Relaxed point defects in W4Co15 (P63/m)

Each is one defect in a periodic cell, named by the atoms that it adds and removes. Nearby atoms may have rearranged, and its site needn't be the most stable one. Unless it was free, the lattice is the bulk crystal's, which may come from another functional.

One interstitial H atom (Co60HW16, net moment 44.5 μB), relaxed in r2SCAN with the lattice free:
77
Lattice="0 0 -8.2077 -5.5355 -9.5878 0 -5.5355 9.5878 0" pbc="T T T"
Co -4.942 -8.258 -7.192
Co -5.217 -5.712 -7.185
Co -7.634 -4.688 -7.186
Co -3.198 -4.274 -7.186
W -5.535 -3.2 -7.188
Co -7.87 -2.221 -7.185
Co -3.52 -1.668 -7.185
Co -10.213 -1.185 -7.192
Co -5.775 -0.639 -7.186
Co -1.452 -0.157 -7.192
W -8.146 0.312 -7.196
Co -3.858 0.886 -7.187
Co -6.087 1.825 -7.187
W -1.736 2.37 -7.196
Co -8.371 2.892 -7.187
Co -4.076 3.397 -7.187
Co -6.443 4.353 -7.187
Co -4.378 5.797 -7.187
W -6.724 6.892 -7.196
H -5.535 9.583 -6.161
W -4.347 -6.901 -5.126
Co -6.693 -5.806 -5.135
Co -4.628 -4.361 -5.135
Co -6.995 -3.406 -5.135
Co -2.7 -2.9 -5.135
W -9.334 -2.379 -5.126
Co -4.984 -1.833 -5.135
Co -7.213 -0.895 -5.135
W -2.925 -0.321 -5.126
Co -9.619 0.149 -5.131
Co -5.296 0.63 -5.136
Co -0.858 1.176 -5.131
Co -7.551 1.66 -5.137
Co -3.201 2.212 -5.137
W -5.535 3.192 -5.134
Co -7.873 4.265 -5.136
Co -3.437 4.679 -5.136
Co -5.854 5.703 -5.137
Co -6.129 8.25 -5.131
Co -4.954 -8.281 -3.084
Co -5.217 -5.709 -3.083
Co -7.634 -4.692 -3.084
Co -3.194 -4.272 -3.084
W -5.535 -3.2 -3.081
Co -7.867 -2.222 -3.083
Co -3.523 -1.67 -3.083
Co -10.226 -1.164 -3.084
Co -5.778 -0.637 -3.084
Co -1.427 -0.156 -3.084
W -8.164 0.311 -3.078
Co -3.862 0.888 -3.082
Co -6.09 1.824 -3.083
W -1.726 2.356 -3.078
Co -8.367 2.895 -3.082
Co -4.074 3.395 -3.083
Co -6.443 4.356 -3.083
Co -4.377 5.792 -3.082
W -6.716 6.909 -3.078
W -4.355 -6.917 -1.036
Co -6.694 -5.801 -1.033
Co -4.628 -4.365 -1.031
Co -6.997 -3.404 -1.031
Co -2.704 -2.903 -1.033
W -9.345 -2.364 -1.036
Co -4.981 -1.833 -1.031
Co -7.209 -0.896 -1.033
W -2.907 -0.319 -1.036
Co -9.644 0.148 -1.031
Co -5.293 0.628 -1.031
Co -0.845 1.155 -1.031
Co -7.548 1.661 -1.032
Co -3.204 2.213 -1.032
W -5.535 3.192 -1.033
Co -7.877 4.263 -1.031
Co -3.437 4.683 -1.031
Co -5.854 5.7 -1.032
Co -6.117 8.272 -1.031
